Relaxed structures from a DFT study of the Nb vacancy at the coherent twin boundary on (112) in Nb (Im-3m)

They can include metastable forms and reference structures, such as a clean host or a free molecule. Learned potentials proposed many of the starting structures, and made any amorphous part.

A guest at one site (Nb155), relaxed in r2SCAN with the slip held:
155
Lattice="0 -9.3442 0 8.5832 4.6721 0 0 0 35.1298" pbc="T T T"
Nb 0.52 -7.008 0.691
Nb 3.383 -7.008 0.683
Nb 0.528 -2.336 0.686
Nb 3.383 -2.336 0.689
Nb 6.239 -2.336 0.686
Nb 6.251 2.336 0.684
Nb 2.427 -4.678 2.041
Nb 5.297 -4.675 2.022
Nb 8.153 -4.671 2.033
Nb 2.427 0.006 2.041
Nb 5.297 0.003 2.022
Nb 8.153 -0.001 2.033
Nb 1.426 -7.008 3.397
Nb 1.464 -2.336 3.395
Nb 4.324 -2.336 3.381
Nb 7.175 -2.336 3.396
Nb 4.318 2.336 3.36
Nb 7.188 2.336 3.388
Nb 3.345 -4.67 4.747
Nb 6.207 -4.664 4.726
Nb 3.345 -0.002 4.747
Nb 6.207 -0.009 4.726
Nb 0.484 -4.676 4.763
Nb 0.484 0.004 4.763
Nb 2.385 -7.008 6.047
Nb 2.374 -2.336 6.052
Nb 5.23 -2.336 6.07
Nb 5.205 2.336 6.069
Nb 8.123 2.336 6.076
Nb 8.093 -2.336 6.174
Nb 1.337 -4.771 7.438
Nb 7.074 -4.752 7.38
Nb 4.22 -4.695 7.41
Nb 4.22 0.022 7.41
Nb 1.337 0.099 7.438
Nb 7.074 0.08 7.38
Nb 0.546 -2.336 8.746
Nb 3.411 -2.336 8.72
Nb 6.402 -2.336 8.705
Nb 3.203 -7.008 8.763
Nb 6.226 2.336 8.792
Nb 2.057 -4.674 10.108
Nb 4.898 -4.665 10.09
Nb 7.75 -4.655 10.066
Nb 2.057 0.002 10.108
Nb 4.898 -0.007 10.09
Nb 7.75 -0.017 10.066
Nb 0.157 -7.008 11.29
Nb 5.798 -2.336 11.416
Nb 2.99 -7.008 11.536
Nb 0.028 -2.336 11.469
Nb 2.898 -2.336 11.479
Nb 5.786 2.336 11.525
Nb 0.972 -4.716 12.777
Nb 3.85 -4.64 12.812
Nb 6.727 -4.625 12.774
Nb 0.972 0.043 12.777
Nb 3.85 -0.032 12.812
Nb 6.727 -0.047 12.774
Nb 1.936 -7.008 14.146
Nb 1.933 -2.336 14.131
Nb 4.806 -2.336 14.144
Nb 7.674 -2.336 14.139
Nb 7.678 2.336 14.131
Nb 4.819 2.336 14.165
Nb 0.031 -4.684 15.486
Nb 2.893 -4.669 15.496
Nb 5.764 -4.655 15.493
Nb 0.031 0.012 15.486
Nb 2.893 -0.003 15.496
Nb 5.764 -0.017 15.493
Nb 0.981 -7.008 16.843
Nb 0.972 -2.336 16.842
Nb 6.705 2.336 16.838
Nb 3.858 -7.008 16.851
Nb 3.827 -2.336 16.863
Nb 6.686 -2.336 16.863
Nb 1.916 -4.674 18.199
Nb 4.779 -4.671 18.208
Nb 7.637 -4.67 18.204
Nb 1.916 0.002 18.199
Nb 4.779 -0.001 18.208
Nb 7.637 -0.002 18.204
Nb 2.864 -7.008 19.544
Nb 8.577 2.336 19.548
Nb 0.001 -7.008 19.55
Nb 2.853 -2.336 19.55
Nb 5.718 -2.336 19.558
Nb 5.724 2.336 19.553
Nb 0.946 -4.673 20.907
Nb 3.807 -4.674 20.911
Nb 6.67 -4.671 20.911
Nb 0.946 0.001 20.907
Nb 3.807 0.002 20.911
Nb 6.67 -0.001 20.911
Nb 1.906 -7.008 22.265
Nb 1.901 -2.336 22.264
Nb 4.764 -2.336 22.268
Nb 7.627 -2.336 22.267
Nb 4.764 2.336 22.27
Nb 7.624 2.336 22.268
Nb 0.018 -4.672 23.613
Nb 2.878 -4.672 23.612
Nb 5.74 -4.672 23.615
Nb 0.018 0 23.613
Nb 2.878 0 23.612
Nb 5.74 0 23.615
Nb 0.963 -7.008 24.937
Nb 3.824 -7.008 24.937
Nb 0.964 -2.336 24.935
Nb 3.825 -2.336 24.936
Nb 6.686 -2.336 24.939
Nb 6.686 2.336 24.94
Nb 1.811 -4.672 26.326
Nb 4.673 -4.672 26.326
Nb 7.534 -4.672 26.326
Nb 1.811 0 26.326
Nb 4.673 0 26.326
Nb 7.534 0 26.326
Nb 0.405 -7.008 27.693
Nb 3.269 -7.008 27.694
Nb 0.408 -2.336 27.692
Nb 3.27 -2.336 27.694
Nb 6.129 -2.336 27.695
Nb 6.13 2.336 27.693
Nb 2.435 -4.671 29.075
Nb 5.295 -4.672 29.074
Nb 8.158 -4.671 29.074
Nb 2.435 -0.001 29.075
Nb 5.295 0 29.074
Nb 8.158 -0.001 29.074
Nb 1.496 -7.008 30.403
Nb 1.494 -2.336 30.403
Nb 4.355 -2.336 30.404
Nb 7.218 -2.336 30.402
Nb 4.357 2.336 30.403
Nb 7.218 2.336 30.4
Nb 6.246 -4.671 31.748
Nb 6.246 -0.001 31.748
Nb 0.524 -4.673 31.753
Nb 3.384 -4.673 31.752
Nb 0.524 0 31.753
Nb 3.384 0.001 31.752
Nb 2.432 -7.008 33.113
Nb 2.433 -2.336 33.111
Nb 5.29 -2.336 33.11
Nb 8.153 -2.336 33.106
Nb 5.296 2.336 33.105
Nb 8.157 2.336 33.106
Nb 1.473 -4.673 34.471
Nb 4.334 -4.673 34.462
Nb 7.197 -4.674 34.46
Nb 1.473 0.001 34.471
Nb 4.334 0.001 34.462
Nb 7.197 0.001 34.46

A guest at one site (Nb155), relaxed in r2SCAN with the slip held:
155
Lattice="0 -9.3442 0 8.5832 4.6721 0 0 0 35.1298" pbc="T T T"
Nb 0.493 -7.011 0.678
Nb 3.354 -7.012 0.69
Nb 0.493 -2.333 0.678
Nb 3.354 -2.332 0.69
Nb 6.22 -2.335 0.678
Nb 6.22 2.335 0.678
Nb 2.412 -4.672 2.024
Nb 5.273 -4.672 2.021
Nb 8.134 -4.672 2.038
Nb 2.39 0 2.045
Nb 5.273 0 2.016
Nb 8.14 0 2.036
Nb 1.455 -7.014 3.395
Nb 7.184 -2.358 3.38
Nb 1.455 -2.33 3.395
Nb 4.32 -2.347 3.403
Nb 4.32 2.347 3.403
Nb 7.184 2.358 3.38
Nb 0.54 -4.672 4.725
Nb 3.374 -4.672 4.72
Nb 6.255 -4.672 4.735
Nb 3.382 0 4.697
Nb 6.201 0 4.743
Nb 0.556 0 4.836
Nb 8.096 -2.288 6.04
Nb 8.096 2.288 6.04
Nb 2.377 -7.07 6.11
Nb 5.248 -2.358 6.091
Nb 2.377 -2.274 6.11
Nb 5.248 2.358 6.091
Nb 1.463 -4.672 7.377
Nb 4.31 -4.672 7.354
Nb 7.364 -4.672 7.41
Nb 4.171 0 7.369
Nb 7.174 0 7.39
Nb 0.652 -7.076 8.684
Nb 0.652 -2.268 8.684
Nb 6.361 -2.344 8.749
Nb 6.361 2.344 8.749
Nb 3.51 -6.949 8.794
Nb 3.51 -2.395 8.794
Nb 1.961 0 10.005
Nb 1.999 -4.672 10.093
Nb 4.883 0 10.052
Nb 7.762 0 10.08
Nb 4.866 -4.672 10.156
Nb 7.662 -4.672 10.182
Nb -0.001 -7.013 11.44
Nb -0.001 -2.331 11.44
Nb 2.843 -7.063 11.466
Nb 2.843 -2.282 11.466
Nb 5.712 -2.319 11.484
Nb 5.712 2.319 11.484
Nb 0.946 -4.672 12.787
Nb 3.801 -4.672 12.813
Nb 6.658 -4.672 12.831
Nb 0.946 0 12.778
Nb 3.81 0 12.783
Nb 6.673 0 12.805
Nb 1.928 -7.019 14.134
Nb 1.928 -2.325 14.134
Nb 7.651 -2.329 14.148
Nb 7.651 2.329 14.148
Nb 4.786 -2.322 14.152
Nb 4.786 2.322 14.152
Nb 0.03 -4.672 15.489
Nb 2.894 -4.672 15.48
Nb 5.755 -4.672 15.505
Nb 0.024 0 15.504
Nb 2.88 0 15.498
Nb 5.749 0 15.508
Nb 0.988 -7.007 16.852
Nb 3.847 -7.012 16.853
Nb 0.988 -2.338 16.852
Nb 3.847 -2.332 16.853
Nb 6.712 -2.334 16.861
Nb 6.712 2.334 16.861
Nb 1.94 -4.672 18.195
Nb 4.798 -4.672 18.203
Nb 7.661 -4.672 18.211
Nb 1.935 0 18.204
Nb 4.798 0 18.208
Nb 7.664 0 18.206
Nb 2.888 -7.007 19.548
Nb 2.888 -2.338 19.548
Nb 0.028 -7.006 19.555
Nb 0.028 -2.338 19.555
Nb 5.749 -2.335 19.554
Nb 5.749 2.335 19.554
Nb 0.984 -4.672 20.91
Nb 3.843 -4.672 20.906
Nb 6.705 -4.672 20.91
Nb 0.984 0 20.91
Nb 3.845 0 20.909
Nb 6.707 0 20.912
Nb 1.938 -7.008 22.266
Nb 1.938 -2.336 22.266
Nb 4.799 -2.336 22.265
Nb 7.66 -2.336 22.269
Nb 4.799 2.336 22.265
Nb 7.66 2.336 22.269
Nb 0.05 -4.672 23.615
Nb 2.91 -4.672 23.612
Nb 5.772 -4.672 23.613
Nb 0.051 0 23.614
Nb 2.911 0 23.612
Nb 5.771 0 23.614
Nb 0.991 -7.007 24.942
Nb 3.852 -7.008 24.941
Nb 0.991 -2.337 24.942
Nb 3.852 -2.336 24.941
Nb 6.712 -2.336 24.942
Nb 6.712 2.336 24.942
Nb 1.829 -4.672 26.325
Nb 4.689 -4.672 26.323
Nb 7.547 -4.672 26.323
Nb 1.824 0 26.325
Nb 4.686 0 26.325
Nb 7.55 0 26.323
Nb 0.384 -7.008 27.691
Nb 3.244 -7.008 27.691
Nb 0.384 -2.336 27.691
Nb 3.244 -2.336 27.691
Nb 6.104 -2.336 27.689
Nb 6.104 2.336 27.689
Nb 2.399 -4.672 29.077
Nb 5.26 -4.672 29.08
Nb 8.123 -4.672 29.075
Nb 2.4 0 29.074
Nb 5.262 0 29.077
Nb 8.122 0 29.075
Nb 1.456 -7.009 30.403
Nb 1.456 -2.335 30.403
Nb 4.317 -2.335 30.402
Nb 7.178 -2.336 30.4
Nb 4.317 2.335 30.402
Nb 7.178 2.336 30.4
Nb 0.482 -4.672 31.75
Nb 3.344 -4.672 31.749
Nb 6.205 -4.672 31.749
Nb 0.482 0 31.745
Nb 6.205 0 31.75
Nb 3.345 0 31.751
Nb 2.388 -7.01 33.107
Nb 2.388 -2.334 33.107
Nb 5.248 -2.335 33.105
Nb 8.11 -2.336 33.102
Nb 5.248 2.335 33.105
Nb 8.11 2.336 33.102
Nb 1.442 -4.672 34.458
Nb 4.296 -4.672 34.465
Nb 7.156 -4.672 34.464
Nb 1.439 0 34.466
Nb 4.3 0 34.469
Nb 7.162 0 34.47

A guest at one site (Nb155), relaxed in r2SCAN with the slip held:
155
Lattice="0 -9.3442 0 8.5832 4.6721 0 0 0 35.1298" pbc="T T T"
Nb 0.509 -7.008 0.698
Nb 3.345 -7.008 0.684
Nb 0.514 -2.336 0.696
Nb 3.364 -2.336 0.687
Nb 6.227 -2.336 0.685
Nb 6.232 2.336 0.654
Nb 5.28 -4.663 2.038
Nb 8.149 -4.647 2.025
Nb 5.28 -0.009 2.038
Nb 8.149 -0.025 2.025
Nb 2.418 -4.682 2.051
Nb 2.418 0.01 2.051
Nb 4.358 2.336 3.31
Nb 1.49 -2.336 3.388
Nb 4.32 -2.336 3.364
Nb 7.205 -2.336 3.397
Nb 7.173 2.336 3.38
Nb 1.531 -7.008 3.511
Nb 6.205 -4.663 4.733
Nb 0.46 -4.63 4.7
Nb 0.46 -0.042 4.7
Nb 6.205 -0.009 4.733
Nb 3.329 -4.759 4.762
Nb 3.329 0.087 4.762
Nb 5.218 -2.336 6.011
Nb 5.148 2.336 6.047
Nb 2.371 -2.336 6.056
Nb 8.201 -2.336 6.066
Nb 8.12 2.336 6.097
Nb 1.463 -4.751 7.307
Nb 1.463 0.079 7.307
Nb 7.167 -4.682 7.367
Nb 4.315 -4.645 7.386
Nb 4.315 -0.027 7.386
Nb 7.167 0.01 7.367
Nb 3.406 -7.008 8.615
Nb 3.42 -2.336 8.728
Nb 6.298 -2.336 8.725
Nb 6.273 2.336 8.737
Nb 0.543 -7.008 8.791
Nb 0.583 -2.336 8.758
Nb 1.999 -4.679 10.075
Nb 4.852 -4.686 10.095
Nb 7.72 -4.682 10.104
Nb 1.999 0.006 10.075
Nb 4.852 0.013 10.095
Nb 7.72 0.01 10.104
Nb 2.859 -7.008 11.435
Nb 0.006 -7.008 11.49
Nb 2.859 -2.336 11.475
Nb 5.723 -2.336 11.478
Nb 5.724 2.336 11.49
Nb 8.581 2.336 11.482
Nb 0.955 -4.67 12.798
Nb 3.805 -4.677 12.797
Nb 6.669 -4.669 12.805
Nb 0.955 -0.002 12.798
Nb 3.805 0.005 12.797
Nb 6.669 -0.003 12.805
Nb 1.928 -7.008 14.146
Nb 1.935 -2.336 14.143
Nb 4.79 -2.336 14.14
Nb 4.781 2.336 14.142
Nb 7.65 2.336 14.147
Nb 7.654 -2.336 14.156
Nb 0.032 -4.673 15.505
Nb 2.891 -4.672 15.501
Nb 5.752 -4.674 15.499
Nb 0.032 0.001 15.505
Nb 2.891 0 15.501
Nb 5.752 0.002 15.499
Nb 0.986 -7.008 16.86
Nb 3.848 -7.008 16.855
Nb 0.989 -2.336 16.857
Nb 3.85 -2.336 16.857
Nb 6.709 -2.336 16.861
Nb 6.711 2.336 16.86
Nb 1.936 -4.672 18.209
Nb 4.797 -4.673 18.206
Nb 7.658 -4.674 18.209
Nb 1.936 0 18.209
Nb 4.797 0.001 18.206
Nb 7.658 0.002 18.209
Nb 0.023 -7.008 19.557
Nb 2.884 -7.008 19.557
Nb 0.025 -2.336 19.558
Nb 2.885 -2.336 19.556
Nb 5.744 -2.336 19.557
Nb 5.744 2.336 19.555
Nb 0.979 -4.672 20.915
Nb 3.839 -4.672 20.913
Nb 6.7 -4.672 20.912
Nb 0.979 0 20.915
Nb 3.839 0 20.913
Nb 6.7 0 20.912
Nb 1.934 -7.008 22.27
Nb 1.934 -2.336 22.271
Nb 4.795 -2.336 22.27
Nb 7.656 -2.336 22.269
Nb 4.795 2.336 22.271
Nb 7.656 2.336 22.27
Nb 0.046 -4.672 23.618
Nb 2.907 -4.672 23.618
Nb 5.769 -4.672 23.617
Nb 0.046 0 23.618
Nb 2.907 0 23.618
Nb 5.769 0 23.617
Nb 0.988 -7.008 24.944
Nb 3.85 -7.008 24.945
Nb 0.989 -2.336 24.945
Nb 3.85 -2.336 24.944
Nb 6.71 -2.336 24.944
Nb 6.712 2.336 24.944
Nb 1.829 -4.673 26.328
Nb 4.69 -4.672 26.328
Nb 7.551 -4.671 26.328
Nb 1.829 0.001 26.328
Nb 4.69 0 26.328
Nb 7.551 -0.001 26.328
Nb 0.394 -7.008 27.695
Nb 3.255 -7.008 27.695
Nb 0.393 -2.336 27.693
Nb 3.255 -2.336 27.695
Nb 6.117 -2.336 27.697
Nb 6.117 2.336 27.694
Nb 2.415 -4.672 29.082
Nb 5.275 -4.673 29.08
Nb 8.137 -4.672 29.079
Nb 2.415 0 29.082
Nb 5.275 0.001 29.08
Nb 8.137 0 29.079
Nb 1.473 -7.008 30.404
Nb 1.474 -2.336 30.407
Nb 4.333 -2.336 30.407
Nb 7.195 -2.336 30.407
Nb 4.336 2.336 30.409
Nb 7.198 2.336 30.404
Nb 6.221 -4.673 31.75
Nb 6.221 0 31.75
Nb 0.499 -4.672 31.751
Nb 3.36 -4.673 31.758
Nb 0.499 0 31.751
Nb 3.36 0.001 31.758
Nb 2.405 -7.008 33.115
Nb 2.411 -2.336 33.11
Nb 5.264 -2.336 33.11
Nb 8.123 -2.336 33.111
Nb 5.272 2.336 33.107
Nb 8.135 2.336 33.118
Nb 1.455 -4.675 34.471
Nb 4.317 -4.672 34.473
Nb 7.184 -4.671 34.462
Nb 1.455 0.003 34.471
Nb 4.317 0 34.473
Nb 7.184 -0.001 34.462

A guest at one site (Nb155), relaxed in r2SCAN with the slip held:
155
Lattice="0 -9.3442 0 8.5832 4.6721 0 0 0 35.1298" pbc="T T T"
Nb 0.462 -6.953 0.64
Nb 0.462 -2.391 0.64
Nb 3.331 -7.096 0.725
Nb 6.2 -2.35 0.684
Nb 3.331 -2.248 0.725
Nb 6.2 2.35 0.684
Nb 2.41 -4.672 1.998
Nb 5.256 -4.672 1.96
Nb 8.244 -4.672 2.005
Nb 5.147 0 2.004
Nb 8.145 0 2.043
Nb 1.484 -7.101 3.281
Nb 7.197 -2.322 3.334
Nb 1.484 -2.243 3.281
Nb 7.197 2.322 3.334
Nb 4.349 -6.96 3.372
Nb 4.349 -2.384 3.372
Nb 3.298 0 4.574
Nb 0.497 -4.672 4.689
Nb 3.318 -4.672 4.683
Nb 6.228 -4.672 4.683
Nb 0.468 0 4.736
Nb 6.196 0 4.676
Nb 2.376 -7.015 6.005
Nb 2.376 -2.329 6.005
Nb 5.234 -2.318 6.032
Nb 8.102 -2.329 6.016
Nb 5.234 2.318 6.032
Nb 8.102 2.329 6.016
Nb 1.433 -4.672 7.349
Nb 4.288 -4.672 7.343
Nb 1.456 0 7.343
Nb 4.294 0 7.343
Nb 7.155 -4.672 7.369
Nb 7.158 0 7.35
Nb 0.591 -7.008 8.724
Nb 3.451 -7.011 8.732
Nb 0.591 -2.336 8.724
Nb 3.451 -2.334 8.732
Nb 6.307 -2.335 8.735
Nb 6.307 2.335 8.735
Nb 2.021 -4.672 10.1
Nb 4.883 -4.672 10.094
Nb 7.744 -4.672 10.098
Nb 2.025 0 10.093
Nb 4.892 0 10.103
Nb 7.75 0 10.096
Nb 0.006 -7.009 11.481
Nb 2.868 -7.008 11.48
Nb 0.006 -2.336 11.481
Nb 2.868 -2.336 11.48
Nb 5.73 -2.338 11.486
Nb 5.73 2.338 11.486
Nb 0.952 -4.672 12.81
Nb 3.813 -4.672 12.808
Nb 6.675 -4.672 12.809
Nb 0.954 0 12.805
Nb 3.815 0 12.809
Nb 6.676 0 12.81
Nb 1.929 -7.008 14.155
Nb 1.929 -2.336 14.155
Nb 4.79 -2.336 14.156
Nb 7.651 -2.337 14.156
Nb 4.79 2.336 14.156
Nb 7.651 2.337 14.156
Nb 0.025 -4.672 15.513
Nb 2.886 -4.672 15.513
Nb 5.748 -4.672 15.512
Nb 0.027 0 15.511
Nb 2.887 0 15.512
Nb 5.748 0 15.513
Nb 0.982 -7.008 16.869
Nb 3.843 -7.008 16.869
Nb 0.982 -2.336 16.869
Nb 3.843 -2.336 16.869
Nb 6.705 -2.336 16.869
Nb 6.705 2.336 16.869
Nb 1.93 -4.672 18.218
Nb 4.791 -4.672 18.217
Nb 7.652 -4.672 18.218
Nb 1.93 0 18.218
Nb 4.791 0 18.218
Nb 7.651 0 18.218
Nb 0.017 -7.008 19.567
Nb 2.878 -7.008 19.568
Nb 0.017 -2.336 19.567
Nb 2.878 -2.336 19.568
Nb 5.739 -2.336 19.568
Nb 5.739 2.336 19.568
Nb 0.973 -4.672 20.924
Nb 3.833 -4.672 20.924
Nb 6.694 -4.672 20.924
Nb 0.972 0 20.924
Nb 3.834 0 20.926
Nb 6.695 0 20.924
Nb 1.929 -7.008 22.281
Nb 1.929 -2.336 22.281
Nb 4.79 -2.336 22.282
Nb 7.651 -2.336 22.281
Nb 4.79 2.336 22.282
Nb 7.651 2.336 22.281
Nb 0.044 -4.672 23.628
Nb 2.904 -4.672 23.629
Nb 5.763 -4.672 23.629
Nb 0.041 0 23.627
Nb 2.903 0 23.629
Nb 5.765 0 23.629
Nb 0.986 -7.01 24.954
Nb 3.847 -7.009 24.956
Nb 0.986 -2.335 24.954
Nb 3.847 -2.335 24.956
Nb 6.708 -2.335 24.954
Nb 6.708 2.335 24.954
Nb 1.828 -4.672 26.339
Nb 4.688 -4.672 26.341
Nb 7.549 -4.672 26.339
Nb 1.828 0 26.335
Nb 4.69 0 26.343
Nb 7.551 0 26.337
Nb 0.398 -7.008 27.701
Nb 3.259 -7.009 27.71
Nb 0.398 -2.336 27.701
Nb 3.259 -2.335 27.71
Nb 6.119 -2.336 27.705
Nb 6.119 2.336 27.705
Nb 2.421 -4.672 29.085
Nb 5.279 -4.672 29.092
Nb 8.139 -4.672 29.093
Nb 2.419 0 29.093
Nb 5.285 0 29.093
Nb 8.146 0 29.094
Nb 1.478 -7.011 30.416
Nb 1.478 -2.333 30.416
Nb 4.339 -2.335 30.424
Nb 7.207 -2.338 30.412
Nb 4.339 2.335 30.424
Nb 7.207 2.338 30.412
Nb 6.226 0 31.741
Nb 0.512 -4.672 31.769
Nb 3.362 -4.672 31.761
Nb 6.225 -4.672 31.76
Nb 0.509 0 31.776
Nb 3.342 0 31.77
Nb 2.406 -7.015 33.137
Nb 8.134 -2.358 33.106
Nb 2.406 -2.329 33.137
Nb 5.267 -2.342 33.13
Nb 5.267 2.342 33.13
Nb 8.134 2.358 33.106
Nb 4.344 0 34.412
Nb 1.489 -4.672 34.466
Nb 4.314 -4.672 34.455
Nb 7.196 -4.672 34.47
Nb 7.158 0 34.469
Nb 1.515 0 34.604

A guest at one site (Nb155), relaxed in r2SCAN with the slip held:
155
Lattice="0 -9.3442 0 8.5832 4.6721 0 0 0 35.1298" pbc="T T T"
Nb 3.342 -2.336 0.615
Nb 3.249 -7.008 0.652
Nb 0.498 -2.336 0.657
Nb 6.33 -2.336 0.662
Nb 6.237 2.336 0.699
Nb 8.166 -4.578 1.936
Nb 8.166 -0.094 1.936
Nb 5.291 -4.688 1.979
Nb 2.445 -4.617 2.014
Nb 2.445 -0.055 2.014
Nb 5.291 0.016 1.979
Nb 1.385 -7.008 3.189
Nb 4.287 -7.008 3.323
Nb 1.41 -2.336 3.333
Nb 4.32 -2.336 3.327
Nb 7.17 2.336 3.342
Nb 7.139 -2.336 3.386
Nb 0.491 -4.677 4.66
Nb 3.346 -4.694 4.69
Nb 6.213 -4.679 4.669
Nb 0.491 0.005 4.66
Nb 3.346 0.022 4.69
Nb 6.213 0.007 4.669
Nb 2.37 -7.008 6.013
Nb 2.368 -2.336 6.022
Nb 5.237 -2.336 6.044
Nb 8.12 -2.336 6.016
Nb 5.238 2.336 6.026
Nb 8.099 2.336 6.025
Nb 1.433 -4.674 7.348
Nb 7.156 -4.673 7.343
Nb 1.433 0.002 7.348
Nb 7.156 0 7.343
Nb 4.286 -4.675 7.355
Nb 4.286 0.003 7.355
Nb 0.595 -7.008 8.727
Nb 3.459 -7.008 8.732
Nb 0.591 -2.336 8.736
Nb 3.449 -2.336 8.727
Nb 6.31 -2.336 8.733
Nb 6.318 2.336 8.734
Nb 2.029 -4.673 10.1
Nb 4.892 -4.672 10.103
Nb 7.751 -4.67 10.098
Nb 2.029 0.001 10.1
Nb 4.892 -0.001 10.103
Nb 7.751 -0.002 10.098
Nb 0.01 -7.008 11.485
Nb 2.872 -7.008 11.487
Nb 0.009 -2.336 11.484
Nb 2.871 -2.336 11.485
Nb 5.733 -2.336 11.485
Nb 5.733 2.336 11.487
Nb 0.953 -4.673 12.81
Nb 3.814 -4.671 12.813
Nb 6.675 -4.671 12.812
Nb 0.953 0.001 12.81
Nb 3.814 -0.001 12.813
Nb 6.675 -0.001 12.812
Nb 1.929 -7.008 14.159
Nb 1.927 -2.336 14.158
Nb 4.788 -2.336 14.159
Nb 7.652 -2.336 14.159
Nb 4.791 2.336 14.159
Nb 7.651 2.336 14.158
Nb 0.025 -4.672 15.515
Nb 2.885 -4.672 15.515
Nb 5.747 -4.672 15.516
Nb 0.025 0 15.515
Nb 2.885 0 15.515
Nb 5.747 0 15.516
Nb 0.98 -7.008 16.872
Nb 3.842 -7.008 16.872
Nb 0.979 -2.336 16.872
Nb 3.841 -2.336 16.872
Nb 6.702 -2.336 16.873
Nb 6.702 2.336 16.873
Nb 1.929 -4.672 18.221
Nb 4.79 -4.672 18.222
Nb 7.65 -4.672 18.222
Nb 1.929 0 18.221
Nb 4.79 0 18.222
Nb 7.65 0 18.222
Nb 0.016 -7.008 19.571
Nb 2.877 -7.008 19.571
Nb 0.016 -2.336 19.572
Nb 2.877 -2.336 19.571
Nb 5.738 -2.336 19.571
Nb 5.738 2.336 19.572
Nb 0.971 -4.672 20.929
Nb 3.833 -4.672 20.928
Nb 6.694 -4.672 20.929
Nb 0.971 0 20.929
Nb 3.833 0 20.928
Nb 6.694 0 20.929
Nb 1.927 -7.008 22.285
Nb 1.928 -2.336 22.285
Nb 4.789 -2.336 22.284
Nb 7.651 -2.336 22.285
Nb 4.791 2.336 22.285
Nb 7.652 2.336 22.286
Nb 0.043 -4.673 23.633
Nb 2.904 -4.673 23.632
Nb 5.765 -4.673 23.631
Nb 0.043 0.001 23.633
Nb 2.904 0.001 23.632
Nb 5.765 0.001 23.631
Nb 0.986 -7.008 24.959
Nb 3.846 -7.008 24.959
Nb 0.987 -2.336 24.96
Nb 3.846 -2.336 24.957
Nb 6.707 -2.336 24.957
Nb 6.708 2.336 24.959
Nb 1.828 -4.674 26.346
Nb 4.687 -4.673 26.341
Nb 7.55 -4.671 26.344
Nb 1.828 0.002 26.346
Nb 4.687 0.001 26.341
Nb 7.55 -0.001 26.344
Nb 0.401 -7.008 27.717
Nb 3.269 -7.008 27.71
Nb 0.405 -2.336 27.708
Nb 3.262 -2.336 27.709
Nb 6.12 -2.336 27.711
Nb 6.13 2.336 27.717
Nb 2.424 -4.672 29.1
Nb 5.293 -4.669 29.089
Nb 8.146 -4.67 29.095
Nb 2.424 0 29.1
Nb 5.293 -0.003 29.089
Nb 8.146 -0.002 29.095
Nb 1.459 -7.008 30.428
Nb 1.48 -2.336 30.418
Nb 4.341 -2.336 30.418
Nb 7.209 -2.336 30.431
Nb 4.342 2.336 30.399
Nb 7.211 2.336 30.422
Nb 0.505 -4.677 31.783
Nb 3.366 -4.666 31.774
Nb 6.233 -4.65 31.754
Nb 0.505 0.005 31.783
Nb 3.366 -0.007 31.774
Nb 6.233 -0.022 31.754
Nb 2.44 -7.008 33.058
Nb 2.41 -2.336 33.102
Nb 5.292 -2.336 33.12
Nb 5.259 2.336 33.117
Nb 8.169 2.336 33.111
Nb 8.194 -2.336 33.255
Nb 7.134 -4.727 34.43
Nb 7.134 0.055 34.43
Nb 1.414 -4.766 34.507
Nb 4.288 -4.656 34.465
Nb 4.288 -0.016 34.465
Nb 1.414 0.094 34.507
